Relaxed crystal structures

TlScO2 (R-3m), no spin, relaxed in r2SCAN+rVV10:
{"group": "R-3m", "cell": {"a": 3.224, "c": 19.19}, "sites": [["Tl", "3a", 0, 0, 0], ["Sc", "3b", 0, 0, 0.5], ["O", "6c", 0, 0, 0.2216]]}

AuScSe2 (R-3m), no spin, relaxed in r2SCAN+rVV10:
{"group": "R-3m", "cell": {"a": 3.972, "c": 18.879}, "sites": [["Au", "3a", 0, 0, 0], ["Sc", "3b", 0, 0, 0.5], ["Se", "6c", 0, 0, 0.2457]]}

AgYS2 (R-3m), no spin, relaxed in r2SCAN+rVV10:
{"group": "R-3m", "cell": {"a": 3.995, "c": 18.323}, "sites": [["Ag", "3a", 0, 0, 0], ["Y", "3b", 0, 0, 0.5], ["S", "6c", 0, 0, 0.2475]]}

AgCrSe2 (R-3m), relaxed in r2SCAN+rVV10:
{"group": "R-3m", "cell": {"a": 3.7, "c": 19.788}, "sites": [["Ag", "3a", 0, 0, 0], ["Cr", "3b", 0, 0, 0.5], ["Se", "6c", 0, 0, 0.2376]]}

Sr2NI (R-3m), no spin, relaxed in r2SCAN+rVV10:
{"group": "R-3m", "cell": {"a": 3.994, "c": 23.089}, "sites": [["I", "3a", 0, 0, 0], ["N", "3b", 0, 0, 0.5], ["Sr", "6c", 0, 0, 0.2234]]}
